Relaxed point defects in Sc2Si2O7 (Fd-3m)

Each is one defect in a periodic cell, named by the atoms that it adds and removes. Nearby atoms may have rearranged, and its site needn't be the most stable one. Unless it was free, the lattice is the bulk crystal's, which may come from another functional.

One interstitial Cl atom (ClO56Sc16Si16, atomic moments summing to 0.9 μB), loosely relaxed in r2SCAN:
89
Lattice="0 9.2863 0 -9.2863 0 0 0 0 9.2863" pbc="T T T"
Sc -0.124 0.064 0.017
Sc -4.615 4.547 0.001
O -1.21 3.462 0.453
O -5.829 8.088 0.643
O -1.773 0.978 0.954
O -3.668 2.872 0.959
O -5.434 1.11 1.105
O -6.288 5.796 1.146
O -8.124 7.647 1.14
O -3.529 8.5 1.107
O -8.177 1.169 1.172
O -8.178 3.966 1.212
O -3.476 5.755 1.158
O -0.68 5.773 1.203
O -5.873 3.462 1.585
O -1.176 8.075 1.602
Si -4.754 2.286 2.269
Si -6.95 4.669 2.318
Sc -4.697 6.94 2.25
Si -9.25 7 2.3
Sc -6.998 9.226 2.253
Si -2.359 9.196 2.271
Sc -9.01 2.436 2.489
Cl -2.042 2.651 2.543
Sc -2.199 4.929 2.453
O -3.666 0.985 2.863
O -8.107 5.837 3.017
O -1.179 0.563 3.439
O -4.134 3.471 3.423
O -5.794 8.134 3.434
O -5.858 1.613 3.46
O -7.543 3.534 3.524
O -5.789 5.374 3.466
O -1.105 6.379 3.525
O -3.024 8.082 3.459
O -8.568 8.153 3.457
O -0.866 3.67 3.785
O -8.142 1.206 3.973
O -3.433 5.788 3.955
Sc -4.605 0.066 4.502
Si -0.018 0 4.61
Si -4.637 4.62 4.601
Si -6.941 2.333 4.673
Sc -9.185 4.947 4.697
Sc -6.856 7.022 4.7
Si -2.325 7.005 4.671
Sc -2.164 2.448 4.884
O -1.172 8.158 5.347
O -5.775 3.477 5.36
O -3.46 1.173 5.741
O -3.415 3.979 5.734
O -6.271 1.149 5.792
O -0.66 1.209 5.76
O -8.077 3.028 5.838
O -5.287 5.794 5.77
O -1.603 5.839 5.808
O -3.488 7.65 5.797
O -8.133 8.63 5.777
O -8.003 5.912 5.915
O -5.823 8.096 6.264
O -1.116 3.523 6.377
Sc -4.681 2.249 6.937
Si -4.661 6.938 6.942
Sc -2.365 9.235 6.913
Si -6.983 9.265 6.938
Si -9.249 2.333 6.966
Sc -6.936 4.597 6.978
Si -2.31 4.668 6.96
Sc -9.235 6.998 7.066
O -8.132 1.146 7.643
O -3.482 5.796 7.628
O -1.178 1.598 8.044
O -3.056 3.459 8.034
O -5.833 0.644 8.089
O -5.8 3.426 8.12
O -8.554 3.475 8.135
O -1.162 5.378 8.121
O -5.817 6.24 8.1
O -7.661 8.094 8.093
O -3.991 8.086 8.095
O -1.2 8.131 8.122
O -3.533 1.11 8.481
O -8.148 5.789 8.631
Si -2.364 2.284 9.148
Sc -6.99 2.264 9.245
Sc -2.386 6.946 9.226
Si -4.677 9.249 9.243
Si -0.034 4.612 9.277
Si -6.977 6.936 9.253

One interstitial Cl atom (ClO56Sc16Si16, charge +2, atomic moments summing to 0.9 μB), loosely relaxed in r2SCAN:
89
Lattice="0 9.2863 0 -9.2863 0 0 0 0 9.2863" pbc="T T T"
Si -2.393 2.436 0.034
Sc -4.627 4.613 0.003
Si -0.018 4.687 0.018
Si -6.835 6.78 0.048
Sc -7.047 2.49 0.096
Sc -0.698 0.225 0.217
O -5.671 7.987 0.627
O -1.22 3.568 0.723
O -5.378 1.125 1.131
O -3.581 3.058 1.15
O -3.485 5.821 1.141
O -0.697 5.88 1.149
O -8.165 4.01 1.194
O -6.208 5.696 1.173
O -3.438 8.635 1.169
O -8.326 1.261 1.262
O -7.957 7.449 1.28
O -1.809 1.355 1.352
O -5.886 3.435 1.66
O -1.143 8.211 1.72
Si -4.703 2.312 2.312
Sc -4.626 7.027 2.27
Si -2.39 0.035 2.433
Sc -0.072 2.436 2.442
Si -6.977 4.64 2.368
Sc -2.371 4.701 2.366
Si -0.005 6.974 2.356
Sc -7.037 0.106 2.494
O -8.137 5.806 3.045
O -3.577 1.153 3.059
O -5.883 1.661 3.44
O -7.697 3.504 3.504
O -3.998 3.478 3.478
O -5.821 5.329 3.501
O -1.17 6.306 3.486
O -5.817 8.15 3.456
O -3.031 8.126 3.506
O -8.609 8.169 3.491
O -1.217 0.726 3.565
O -1.231 3.561 3.558
O -8.163 1.195 4.011
O -3.477 5.798 3.956
Si -6.975 2.37 4.643
Si -4.646 4.642 4.639
Sc -6.925 6.922 4.615
Si -2.325 6.952 4.636
Sc -4.624 9.279 4.621
Si -0.017 0.02 4.687
Sc -2.392 2.373 4.682
Sc -0.014 4.677 4.689
O -5.82 3.504 5.33
O -1.153 8.117 5.341
O -6.209 1.176 5.7
O -3.487 1.147 5.819
O -8.138 3.049 5.805
O -3.476 3.961 5.794
O -8.106 5.827 5.826
O -5.307 5.801 5.796
O -1.619 5.809 5.806
O -3.455 7.64 5.8
O -8.103 8.609 5.82
O -0.696 1.15 5.879
O -5.767 8.103 6.213
O -1.168 3.491 6.303
Si -6.84 0.052 6.784
Sc -6.92 4.624 6.923
Si -2.326 4.638 6.949
Si -4.616 6.95 6.946
Sc -0.05 6.94 6.933
Sc -2.33 9.208 6.875
Sc -4.63 2.271 7.026
Si -0.005 2.356 6.971
O -7.963 1.277 7.455
O -3.453 5.805 7.632
O -5.676 0.629 7.993
O -5.82 3.457 8.15
O -3.033 3.51 8.124
O -1.153 5.345 8.115
O -5.765 6.211 8.099
O -7.436 8.083 8.086
O -3.904 8.108 8.104
O -1.129 8.143 8.139
O -1.151 1.722 8.205
O -8.613 3.49 8.168
O -3.442 1.173 8.634
O -8.1 5.816 8.609
Sc -2.336 6.877 9.194
Cl -7.759 9.23 9.242
Si -4.603 9.27 9.27

One interstitial Al atom (AlO56Sc16Si16, charge +3), loosely relaxed in r2SCAN:
89
Lattice="0 9.2863 0 -9.2863 0 0 0 0 9.2863" pbc="T T T"
Si -0.017 4.627 0.022
O -1.238 3.41 0.724
O -5.816 8.113 0.652
O -5.358 1.136 1.143
O -1.711 1.116 1.077
O -8.126 1.153 1.141
O -3.532 2.931 1.073
O -6.276 5.81 1.13
O -3.49 5.804 1.14
O -8.118 7.654 1.131
O -3.505 8.572 1.143
O -8.143 3.971 1.202
O -0.672 5.789 1.202
O -5.838 3.487 1.608
O -1.155 8.094 1.608
Al -2.249 2.401 2.189
Sc -4.706 6.983 2.245
Sc -6.945 9.224 2.244
Si -4.775 2.322 2.287
Si -6.934 4.693 2.309
Si -9.236 6.997 2.309
Si -2.32 9.157 2.288
Sc -2.237 5.041 2.449
Sc -8.892 2.403 2.45
O -3.416 1.227 2.907
O -8.096 5.834 3.009
O -1.242 3.403 3.342
O -1.142 0.731 3.382
O -3.911 3.501 3.378
O -5.756 5.345 3.446
O -8.584 8.173 3.447
O -5.786 1.636 3.485
O -7.581 3.539 3.528
O -1.104 6.35 3.528
O -5.794 8.136 3.461
O -3.007 8.144 3.485
O -8.087 1.207 3.968
O -3.436 5.843 3.966
Si -9.278 0.038 4.606
Si -4.605 4.651 4.604
Sc -6.952 6.98 4.621
Si -6.906 2.334 4.68
Sc -9.265 4.665 4.665
Si -2.309 7.024 4.68
Sc -4.671 9.258 4.676
Sc -2.227 2.414 4.924
O -5.731 3.472 5.309
O -1.171 8.198 5.31
O -0.651 1.231 5.745
O -3.411 3.992 5.742
O -6.262 1.159 5.806
O -3.479 1.163 5.776
O -8.076 3.04 5.822
O -8.122 5.807 5.779
O -5.313 5.8 5.778
O -1.604 5.853 5.821
O -3.484 7.667 5.805
O -8.129 8.616 5.778
O -1.101 3.541 6.281
O -5.805 8.124 6.253
Sc -4.703 2.279 6.939
Si -4.657 6.955 6.942
Sc -2.362 9.226 6.938
Si -6.974 9.272 6.943
Si -9.237 2.33 6.959
Sc -6.927 4.679 6.953
Si -2.313 4.692 6.958
Sc -9.25 6.998 6.956
O -8.121 1.154 7.631
O -3.489 5.808 7.63
O -1.165 1.624 8.042
O -3.02 3.477 8.04
O -5.821 0.672 8.108
O -5.806 3.479 8.108
O -5.816 6.268 8.096
O -7.661 8.114 8.097
O -3.971 8.108 8.108
O -1.164 8.124 8.108
O -8.622 3.453 8.17
O -1.19 5.308 8.169
O -3.507 1.135 8.519
O -8.141 5.789 8.597
Si -2.351 2.293 9.057
Sc -6.992 2.286 9.195
Si -6.98 6.949 9.248
Sc -2.36 6.94 9.194
Sc -4.667 4.654 9.265
Sc -9.275 9.263 9.265
Si -4.658 9.271 9.259

One interstitial Al atom (AlO56Sc16Si16, charge +1, atomic moments summing to 1.6 μB), loosely relaxed in r2SCAN:
89
Lattice="0 9.2863 0 -9.2863 0 0 0 0 9.2863" pbc="T T T"
Si -2.318 2.362 0.023
Sc -2.35 6.942 0.029
Si -6.93 6.97 0.015
Sc -9.282 9.239 0.027
O -1.123 3.519 0.657
O -5.772 8.16 0.65
O -0.582 5.873 1.095
O -3.419 8.693 1.097
O -8.125 1.161 1.174
O -5.337 1.16 1.154
O -1.624 1.218 1.188
O -3.486 3.033 1.24
O -8.119 3.95 1.153
O -6.258 5.804 1.217
O -8.072 7.67 1.184
O -3.589 5.679 1.325
O -1.108 8.177 1.647
O -5.766 3.516 1.744
Sc -1.939 4.766 2.187
Sc -4.542 7.313 2.171
Si -2.276 0.033 2.317
Si -4.651 2.18 2.342
Si -7.082 4.643 2.334
Si -9.247 7.012 2.322
Sc -6.986 0.016 2.359
Sc -0.001 2.288 2.351
Al -4.55 4.671 2.401
O -3.483 1.125 3.026
O -8.141 5.811 3.025
O -1.153 6.31 3.441
O -2.983 8.12 3.438
O -1.158 0.693 3.502
O -5.828 1.597 3.493
O -7.678 3.469 3.498
O -1.17 3.466 3.503
O -5.818 5.244 3.526
O -8.589 8.136 3.5
O -5.819 8.107 3.497
O -4.04 3.423 3.561
O -3.524 5.73 3.942
O -8.141 1.155 3.976
Si -2.33 6.951 4.608
Si -6.982 2.301 4.67
Sc -2.286 2.296 4.671
Sc -9.269 4.59 4.688
Sc -7.011 7.031 4.677
Sc -4.652 9.257 4.681
Si -0.015 9.279 4.664
Si -4.663 4.622 4.833
O -1.172 8.113 5.313
O -5.826 3.467 5.398
O -3.511 7.645 5.739
O -6.298 1.148 5.813
O -0.699 1.15 5.82
O -3.498 1.162 5.817
O -8.147 2.989 5.805
O -8.125 5.793 5.812
O -1.634 5.784 5.752
O -8.137 8.594 5.817
O -3.484 3.946 5.863
O -5.34 5.807 5.853
O -1.156 3.471 6.276
O -5.817 8.131 6.273
Si -2.273 4.655 6.948
Si -4.626 7.018 6.943
Sc -2.313 0.026 7.011
Sc -4.669 2.304 6.989
Si -0.011 2.309 6.973
Sc -6.968 4.665 7.006
Sc -0.046 6.957 6.954
Si -6.98 9.278 6.972
O -3.416 5.873 7.584
O -8.134 1.155 7.655
O -5.816 0.708 8.118
O -1.173 1.656 8.135
O -8.584 3.473 8.117
O -2.968 3.536 8.147
O -1.097 5.327 8.076
O -5.76 6.321 8.131
O -7.636 8.125 8.142
O -1.145 8.143 8.113
O -3.96 8.195 8.071
O -5.813 3.479 8.174
O -3.501 1.232 8.605
O -8.056 5.788 8.6
Sc -4.517 4.776 8.995
Si -4.634 0.049 9.241
Sc -7.024 2.28 9.199
Si -9.232 4.656 9.241

One interstitial Al atom (AlO56Sc16Si16, charge -1), loosely relaxed in r2SCAN:
89
Lattice="0 9.2863 0 -9.2863 0 0 0 0 9.2863" pbc="T T T"
Si -2.328 2.36 0.018
Sc -2.354 6.932 0.029
Si -6.936 6.965 -0.001
Sc -0.032 9.271 0.036
O -5.768 8.144 0.639
O -1.138 3.52 0.654
O -0.573 5.882 1.084
O -3.409 8.695 1.08
O -8.138 1.146 1.218
O -5.333 1.14 1.153
O -1.635 1.22 1.187
O -3.508 3.023 1.235
O -8.13 3.955 1.153
O -6.262 5.775 1.181
O -8.06 7.657 1.183
O -3.606 5.645 1.306
O -5.801 3.47 1.737
O -1.103 8.178 1.652
Sc -1.947 4.779 2.191
Sc -4.524 7.287 2.17
Si -2.275 0.028 2.31
Si -4.663 2.163 2.346
Sc 0 2.344 2.334
Si -7.077 4.637 2.33
Al -4.555 4.614 2.334
Si -9.236 7.015 2.313
Sc -6.924 9.263 2.309
O -3.487 1.116 3.012
O -8.131 5.811 3.01
O -1.135 6.311 3.449
O -2.974 8.113 3.433
O -1.172 0.683 3.505
O -5.834 1.573 3.496
O -4.062 3.412 3.547
O -7.687 3.468 3.495
O -1.248 3.453 3.509
O -5.794 5.216 3.481
O -5.829 8.006 3.495
O -8.599 8.129 3.504
O -3.506 5.728 3.935
O -8.158 1.156 3.991
Sc -0.01 4.637 4.619
Si -2.328 6.946 4.604
Sc -4.641 9.252 4.603
Sc -2.251 2.247 4.711
Si -7.01 2.284 4.681
Sc -7.052 7.079 4.725
Si -0.018 9.28 4.654
Si -4.667 4.618 4.794
O -1.181 8.109 5.311
O -5.837 3.467 5.383
O -1.639 5.776 5.744
O -3.513 7.642 5.728
O -3.556 1.141 5.82
O -0.707 1.138 5.828
O -6.325 1.151 5.821
O -8.157 2.979 5.813
O -3.494 3.951 5.848
O -8.143 5.75 5.816
O -5.339 5.809 5.819
O -8.158 8.601 5.827
O -1.173 3.462 6.281
O -5.829 8.131 6.27
Si -2.281 4.65 6.934
Si -4.64 7.017 6.918
Sc -4.648 2.343 6.99
Si -0.02 2.313 6.974
Sc -6.946 4.645 6.979
Sc -0.036 6.927 6.987
Si -6.982 9.284 6.973
Sc -2.357 9.261 6.98
O -3.415 5.882 7.552
O -8.153 1.146 7.659
O -5.824 0.696 8.122
O -1.177 1.66 8.144
O -8.598 3.469 8.121
O -2.978 3.532 8.137
O -1.111 5.315 8.075
O -5.774 6.325 8.101
O -7.636 8.12 8.137
O -3.975 8.19 8.058
O -1.13 8.165 8.095
O -5.828 3.47 8.219
O -3.509 1.233 8.605
O -8.066 5.786 8.591
Sc -4.53 4.8 8.953
Si -4.633 0.042 9.233
Sc -7.042 2.255 9.194
Si -9.24 4.654 9.237

One interstitial Al atom (AlO56Sc16Si16, atomic moments summing to 0.8 μB), loosely relaxed in r2SCAN:
89
Lattice="0 9.2863 0 -9.2863 0 0 0 0 9.2863" pbc="T T T"
Si -2.313 2.366 0.039
Sc -2.357 6.94 0.035
Sc -0.026 9.252 0.04
O -5.796 8.192 0.629
O -1.086 3.502 0.66
O -8.075 3.962 1.137
O -0.554 5.879 1.082
O -3.43 8.693 1.086
O -8.131 1.16 1.176
O -5.333 1.179 1.15
O -1.625 1.2 1.185
O -6.25 5.838 1.188
O -8.077 7.681 1.172
O -3.443 3.024 1.299
O -3.549 5.662 1.367
O -1.118 8.16 1.647
O -5.707 3.553 1.753
Sc -4.581 7.288 2.123
Sc -1.882 4.745 2.183
Sc -6.954 0.013 2.319
Si -2.287 0.013 2.315
Sc -9.258 2.341 2.339
Si -7.029 4.66 2.323
Si -9.233 7.009 2.315
Si -4.651 2.177 2.358
Al -4.439 4.638 2.468
O -3.501 1.09 3.03
O -8.106 5.823 3.011
O -1.129 6.295 3.446
O -2.992 8.078 3.42
O -1.182 0.672 3.506
O -5.844 1.592 3.487
O -1.207 3.446 3.525
O -7.658 3.479 3.484
O -5.777 5.248 3.508
O -8.595 8.136 3.491
O -5.817 8.084 3.489
O -4.052 3.365 3.628
O -8.16 1.161 3.973
O -3.493 5.674 3.964
Si -2.326 6.933 4.604
Sc -2.262 2.246 4.681
Si -7.005 2.296 4.667
Sc -9.269 4.592 4.667
Sc -7.038 7.056 4.675
Sc -4.65 9.245 4.663
Si -0.023 9.277 4.652
Si -4.668 4.608 4.858
O -1.173 8.098 5.3
O -5.851 3.475 5.41
O -3.513 7.639 5.729
O -0.711 1.137 5.824
O -6.314 1.155 5.808
O -3.53 1.157 5.822
O -8.173 2.984 5.788
O -8.131 5.786 5.81
O -5.339 5.814 5.848
O -1.638 5.777 5.764
O -8.145 8.599 5.805
O -3.51 3.944 5.911
O -1.18 3.463 6.288
O -5.822 8.142 6.263
Si -4.631 7.027 6.934
Si -6.99 -0.001 6.96
Sc -2.341 0.029 7.026
Sc -4.677 2.325 6.995
Si -0.022 2.313 6.964
Sc -6.94 4.69 7.008
Si -2.285 4.652 6.969
Sc -0.062 6.945 6.954
O -8.149 1.158 7.642
O -3.419 5.889 7.593
O -5.825 0.719 8.109
O -1.182 1.66 8.138
O -8.587 3.476 8.106
O -1.097 5.322 8.083
O -5.775 6.348 8.113
O -7.646 8.134 8.125
O -3.977 8.216 8.056
O -1.149 8.152 8.098
O -5.807 3.493 8.207
O -2.969 3.555 8.193
O -3.508 1.248 8.613
O -8.055 5.797 8.586
Sc -4.547 4.825 9.027
Si -4.641 0.065 9.236
Sc -7.05 2.275 9.162
Si -9.214 4.659 9.236
Si -6.945 6.992 9.28

One interstitial Al atom (AlO56Sc16Si16, charge +2, atomic moments summing to 0.8 μB), loosely relaxed in r2SCAN:
89
Lattice="0 9.2863 0 -9.2863 0 0 0 0 9.2863" pbc="T T T"
Sc -2.322 6.952 0.022
Sc -0.014 9.269 0.014
Si -2.313 2.368 0.052
O -5.793 8.189 0.626
O -1.078 3.502 0.677
O -8.125 1.173 1.148
O -5.333 1.181 1.144
O -8.061 3.965 1.129
O -0.553 5.868 1.098
O -3.448 8.656 1.098
O -1.628 1.186 1.186
O -6.241 5.846 1.17
O -8.083 7.69 1.164
O -3.424 3.028 1.34
O -3.536 5.667 1.34
O -1.132 8.141 1.637
O -5.684 3.571 1.722
Sc -4.629 7.277 2.115
Sc -1.86 4.75 2.184
Sc -6.999 0.035 2.349
Si -7.024 4.665 2.319
Si -9.226 7.014 2.317
Si -2.292 9.278 2.318
Si -4.645 2.157 2.361
Sc -9.265 2.283 2.362
Al -4.401 4.603 2.487
O -3.506 1.066 3.036
O -8.087 5.839 3.005
O -3.003 8.046 3.411
O -1.181 0.672 3.503
O -5.856 1.597 3.472
O -1.155 3.448 3.517
O -7.653 3.487 3.475
O -5.751 5.27 3.482
O -1.118 6.285 3.454
O -8.591 8.148 3.487
O -5.819 8.123 3.468
O -4.05 3.334 3.654
O -8.163 1.171 3.964
O -3.47 5.635 3.954
Si -6.997 2.317 4.649
Si -2.326 6.924 4.607
Sc -7.02 7.028 4.645
Sc -2.297 2.263 4.659
Sc -0.016 4.59 4.728
Sc -4.648 9.227 4.686
Si -0.028 9.278 4.658
Si -4.66 4.605 4.872
O -1.174 8.101 5.309
O -5.859 3.483 5.398
O -3.515 7.62 5.728
O -0.711 1.146 5.821
O -6.305 1.165 5.8
O -3.508 1.152 5.816
O -8.17 3.002 5.789
O -8.134 5.818 5.799
O -5.343 5.812 5.846
O -1.646 5.777 5.781
O -8.142 8.604 5.798
O -3.519 3.936 5.938
O -1.18 3.47 6.299
O -5.819 8.145 6.259
Si -4.636 7.028 6.937
Sc -0.043 6.986 6.942
Si -6.988 0.006 6.954
Sc -2.324 0.048 7.022
Sc -4.701 2.285 6.971
Si -0.023 2.313 6.968
Si -2.293 4.648 6.997
Sc -6.998 4.665 6.978
O -8.14 1.17 7.647
O -3.444 5.874 7.638
O -5.822 0.723 8.103
O -1.176 1.66 8.143
O -8.581 3.483 8.103
O -5.811 3.508 8.141
O -1.113 5.341 8.106
O -5.775 6.344 8.114
O -7.654 8.142 8.115
O -1.172 8.138 8.123
O -3.963 8.213 8.057
O -2.98 3.576 8.238
O -3.502 1.247 8.619
O -8.062 5.804 8.578
Sc -4.612 4.816 9.031
Si -4.64 0.064 9.23
Sc -7.024 2.301 9.191
Si -9.209 4.66 9.236
Si -6.957 7.001 9.271

One interstitial N atom (NO56Sc16Si16, charge -3), loosely relaxed in r2SCAN:
89
Lattice="0 9.2863 0 -9.2863 0 0 0 0 9.2863" pbc="T T T"
Si -7.016 7.025 0.01
Si -2.456 2.408 0.063
Sc -6.854 2.498 0.098
Sc -4.838 4.91 0.071
Sc -2.298 7.002 0.096
O -1.087 3.37 0.65
O -3.504 3.64 0.659
O -5.861 8.204 0.688
O -1.005 0.669 1.122
O -5.29 1.206 1.123
O -7.974 1.259 1.101
O -8.086 4.003 1.141
O -8.236 7.693 1.111
O -0.696 5.707 1.184
O -6.353 5.897 1.18
O -3.531 5.959 1.247
O -3.507 8.639 1.191
O -5.783 3.579 1.588
N -2.833 1.81 1.814
O -1.395 7.837 1.788
Sc -2.393 4.459 2.136
Si -2.228 0.065 2.175
Sc -0.194 2.149 2.237
Sc -6.927 0.12 2.34
Si -6.974 4.686 2.335
Si -0.063 6.94 2.329
Si -4.578 2.197 2.399
Sc -4.532 7.086 2.481
O -8.113 5.881 2.98
O -6.102 1.811 3.228
O -3.982 3.571 3.355
O -1.268 0.66 3.545
O -1.166 3.48 3.464
O -7.69 3.616 3.534
O -5.806 5.392 3.485
O -8.657 8.16 3.456
O -5.839 8.198 3.549
O -3.995 1.158 3.647
O -1.102 6.244 3.598
O -3.041 8.156 3.563
O -8.22 1.197 3.935
O -3.494 5.852 3.992
Sc -2.5 2.249 4.431
Si -6.989 2.347 4.567
Sc -0.038 4.614 4.603
Si -4.634 4.674 4.608
Sc -7.093 7.022 4.568
Si -0.021 0.008 4.657
Si -2.299 6.959 4.674
Sc -4.559 9.093 4.902
O -5.768 3.471 5.258
O -1.147 8.127 5.376
O -6.233 1.125 5.681
O -3.443 3.947 5.695
O -8.079 8.609 5.748
O -0.634 1.152 5.829
O -8.048 2.994 5.807
O -8.127 5.799 5.787
O -5.316 5.761 5.839
O -3.376 1.112 5.948
O -1.644 5.816 5.865
O -3.448 7.577 5.887
O -1.028 3.543 6.233
O -5.783 8.083 6.318
Sc -6.903 4.585 6.826
Si -6.901 0.021 6.899
Si -9.241 2.343 6.945
Si -2.297 4.578 6.928
Sc -4.523 2.347 6.986
Sc -0.054 6.837 7.012
Si -4.62 6.912 7.015
Sc -2.134 0.116 7.06
O -8.028 1.189 7.562
O -3.513 5.695 7.683
O -2.839 3.248 7.828
O -5.722 0.698 8.054
O -1.061 1.599 8.132
O -8.538 3.492 8.116
O -5.731 3.557 8.078
O -1.171 5.269 8.146
O -5.844 6.327 8.132
O -7.599 8.142 8.071
O -3.946 8.066 8.194
O -1.083 8.088 8.182
O -3.436 1.135 8.63
O -8.167 5.846 8.599
Sc -9.017 0.082 9.077
Si -4.64 0.003 9.276
Si -9.258 4.619 9.282

One interstitial N atom (NO56Sc16Si16, charge +1), loosely relaxed in r2SCAN:
89
Lattice="0 9.2863 0 -9.2863 0 0 0 0 9.2863" pbc="T T T"
Sc -6.946 2.451 0.042
Si -6.96 6.975 0.009
Sc -2.322 7.095 0.104
O -1.286 3.616 0.553
O -5.787 8.14 0.714
O -7.999 1.206 1.137
O -5.306 1.184 1.143
O -3.621 3.136 1.053
O -8.161 7.688 1.143
O -3.409 8.708 1.148
O -1.001 0.809 1.173
O -8.19 3.969 1.178
O -6.313 5.817 1.176
O -0.681 5.822 1.155
O -3.497 5.862 1.174
N -1.721 1.838 1.334
O -5.887 3.479 1.647
O -1.312 7.989 1.804
Sc -6.87 0.022 2.267
Si -4.67 2.354 2.288
Si -7.007 4.645 2.327
Sc -2.316 4.658 2.301
Sc -4.753 6.83 2.394
Si -0.021 6.957 2.351
Sc -9.144 2.264 2.491
Si -2.418 9.113 2.514
O -3.444 1.184 2.931
O -8.137 5.814 3.016
O -3.969 3.478 3.445
O -5.807 1.628 3.467
O -7.66 3.484 3.502
O -1.147 3.488 3.478
O -5.823 5.31 3.479
O -1.18 6.24 3.525
O -8.632 8.118 3.502
O -5.833 8.112 3.505
O -1.242 0.624 3.559
O -3.135 8.081 3.582
O -8.151 1.159 3.979
O -3.51 5.788 3.963
Si -6.96 2.321 4.645
Sc -2.368 2.323 4.59
Si -4.659 4.641 4.642
Sc -0.032 4.638 4.658
Si -2.351 6.934 4.683
Sc -7.064 7.017 4.653
Sc -4.69 9.215 4.748
Si -0.024 9.261 4.68
O -5.804 3.472 5.315
O -1.176 8.1 5.359
O -6.276 1.158 5.787
O -3.49 1.158 5.794
O -0.689 1.156 5.826
O -8.121 3.014 5.806
O -3.483 3.968 5.751
O -8.165 5.816 5.812
O -5.35 5.8 5.815
O -1.659 5.806 5.813
O -3.49 7.635 5.844
O -8.115 8.605 5.804
O -1.166 3.503 6.265
O -5.787 8.141 6.28
Si -6.934 0.013 6.947
Sc -4.699 2.339 6.905
Sc -6.964 4.673 6.937
Si -2.341 4.669 6.926
Sc -2.292 0.064 7.005
Si -0.013 2.354 6.953
Sc -0.1 6.905 6.97
Si -4.639 6.968 6.982
O -8.114 1.171 7.61
O -3.494 5.819 7.643
O -3.091 3.535 8.011
O -5.792 0.706 8.108
O -1.193 1.701 8.118
O -8.596 3.502 8.125
O -5.793 3.533 8.096
O -1.156 5.35 8.089
O -5.796 6.307 8.144
O -7.579 8.128 8.102
O -3.947 8.148 8.158
O -1.116 8.17 8.166
O -3.486 1.202 8.581
O -8.12 5.826 8.6
Si -2.465 2.484 9.131
Sc -8.988 9.284 9.072
Sc -4.625 4.741 9.212
Si -4.636 0.033 9.281
Si -9.281 4.688 9.26

One interstitial N atom (NO56Sc16Si16, charge +3), loosely relaxed in r2SCAN:
89
Lattice="0 9.2863 0 -9.2863 0 0 0 0 9.2863" pbc="T T T"
Si -2.324 2.321 0.003
Si -6.965 6.961 0.001
Sc -0.013 9.275 0.02
O -1.175 3.51 0.679
O -5.775 8.11 0.68
O -5.375 1.162 1.125
O -8.123 3.91 1.124
O -3.391 5.894 1.071
O -8.122 1.163 1.153
O -1.623 1.167 1.169
O -3.505 2.947 1.183
O -6.337 5.778 1.178
O -0.625 5.8 1.164
O -8.117 7.661 1.168
O -3.485 8.661 1.164
O -1.153 8.132 1.619
O -5.704 3.58 1.821
Sc -2.183 4.735 2.227
Sc -4.545 7.103 2.231
Si -2.292 0.001 2.321
Si -4.6 2.095 2.279
Sc -0.026 2.29 2.327
Si -7.189 4.684 2.279
Si -9.284 6.993 2.321
Sc -6.995 9.257 2.324
N -4.821 4.463 2.498
O -3.446 1.162 3.054
O -8.122 5.839 3.052
O -4.141 3.582 3.382
O -5.703 5.146 3.379
O -1.147 0.681 3.489
O -5.787 1.613 3.467
O -7.673 3.498 3.466
O -1.209 3.485 3.479
O -1.173 6.283 3.454
O -8.604 8.138 3.489
O -5.8 8.076 3.479
O -3.001 8.111 3.454
O -8.121 1.165 3.954
O -3.504 5.782 4.015
Si -6.965 2.321 4.643
Si -2.323 6.962 4.643
Si -0.001 9.283 4.641
Sc -2.142 2.224 4.739
Sc -0.028 4.639 4.672
Sc -7.061 7.143 4.741
Sc -4.652 9.262 4.674
Si -4.601 4.684 4.866
O -1.16 8.125 5.313
O -5.789 3.499 5.35
O -6.275 1.165 5.799
O -3.475 1.164 5.8
O -0.67 1.16 5.804
O -8.122 3.01 5.8
O -3.447 3.911 5.801
O -8.123 5.81 5.8
O -5.375 5.84 5.799
O -1.623 5.795 5.797
O -3.49 7.663 5.796
O -8.125 8.616 5.804
O -1.149 3.474 6.284
O -5.811 8.138 6.283
Sc -4.643 2.292 6.996
Si -0.003 2.322 6.967
Sc -6.995 4.634 6.989
Si -2.293 4.643 6.963
Sc -0.011 6.942 6.978
Si -4.643 6.993 6.962
Si -6.963 9.284 6.966
Sc -2.343 9.271 6.975
O -8.125 1.16 7.634
O -3.487 5.8 7.59
O -5.811 0.681 8.112
O -1.161 1.65 8.125
O -8.605 3.474 8.112
O -3.003 3.509 8.139
O -1.154 5.345 8.118
O -5.777 6.284 8.137
O -7.636 8.126 8.125
O -3.941 8.132 8.118
O -1.127 8.158 8.092
O -5.801 3.485 8.175
O -3.49 1.167 8.588
O -8.119 5.796 8.587
Sc -7.062 2.224 9.107
Sc -4.554 4.741 9.15
Sc -2.276 7.01 9.24
Si -4.643 0 9.257
Si -9.285 4.643 9.257
